Relaxed structures from a DFT study of the etch step Cl2(g) → Cl (on a further Si) + Cl (on a further Si), with the surface's Si-Si parted (the first reaction of Cl2 near the C-Si back bond of (*Si)2CCl2; once the site has reacted with 1 Cl2; C in place of the reacting Si atom) on Si(100)-(2×1), with one Cl on each dimer atom

They can include metastable forms, forms that only their symmetry keeps from distorting, and reference structures, such as a clean host or a free molecule. Many lattices were held, and may come from another functional. Learned potentials proposed many of the starting structures, and made any amorphous part.

A slab (1 C, 12 Cl, 16 H and 55 Si atoms), relaxed in r2SCAN+rVV10 with the first 32 atoms held:
84
Lattice="10.8715 0 0 0 10.8715 0 0 0 27.5" pbc="T T F"
H 0.805 0.805 6.004
H 6.24 0.804 6
H 1.913 1.913 6.004
H 7.35 1.914 6
H 3.523 3.523 6.004
H 8.958 3.522 6
H 4.63 4.63 6.004
H 10.068 4.632 6
H 0.804 6.24 6
H 6.241 6.241 6.004
H 1.914 7.35 6
H 7.348 7.348 6.004
H 3.522 8.958 6
H 8.959 8.959 6.004
H 4.632 10.068 6
H 10.066 10.066 6.004
Si 0 0 6.927
Si 5.436 0 6.927
Si 2.718 2.718 6.927
Si 8.154 2.718 6.927
Si 0 5.436 6.927
Si 5.436 5.436 6.927
Si 2.718 8.154 6.927
Si 8.154 8.154 6.927
Si 4.077 1.359 8.286
Si 9.513 1.359 8.286
Si 1.359 4.077 8.286
Si 6.795 4.077 8.286
Si 4.077 6.795 8.286
Si 9.513 6.795 8.286
Si 1.359 9.513 8.286
Si 6.795 9.513 8.286
Si 8.131 0.025 9.641
Si 5.476 2.679 9.625
Si 8.166 5.41 9.641
Si 2.688 5.457 9.642
Si 0 8.152 9.626
Si 5.418 8.165 9.638
Si 2.729 10.869 9.648
Si 0.006 2.73 9.664
Si 4.09 4.051 10.879
Si 6.779 6.776 10.936
Si 9.508 9.529 10.931
Si 1.41 1.389 11.001
Si 1.323 6.816 11.038
Si 4.07 9.51 11.04
Si 6.808 1.364 11.082
Si 9.499 4.06 11.059
Si 5.388 5.396 12.237
Si 8.151 8.137 12.232
Si 10.862 0.029 12.258
Si 2.863 2.729 12.338
Si 10.838 5.45 12.421
Si 2.672 8.19 12.415
Si 5.439 10.84 12.433
Si 8.154 2.729 12.496
Si 1.525 4.162 13.631
Si 3.968 6.644 13.614
Si 6.709 4.183 13.747
Si 9.442 6.866 13.728
Si 6.809 9.392 13.684
Si 1.295 9.617 13.715
Si 9.594 1.314 13.775
Si 4.17 1.371 13.843
C 2.705 5.449 14.529
Si 0.596 2.332 14.916
Si 7.606 5.998 14.94
Si 5.78 7.592 14.88
Si 10.368 8.675 14.91
Si 8.626 10.288 14.926
Si 2.245 0.53 14.95
Si 5.694 2.649 15.24
Cl 1.674 6.506 15.552
Cl 3.621 4.463 15.723
Cl 7.665 2.264 15.894
Cl 5.199 8.12 16.791
Cl 0.139 2.829 16.861
Cl 8.05 5.599 16.907
Cl 10.729 8.338 16.92
Cl 8.076 10.262 16.921
Cl 2.552 10.82 16.899
Cl 4.962 2.491 17.186
Cl 4.815 5.851 18.9
Cl 4.443 4.469 20.292
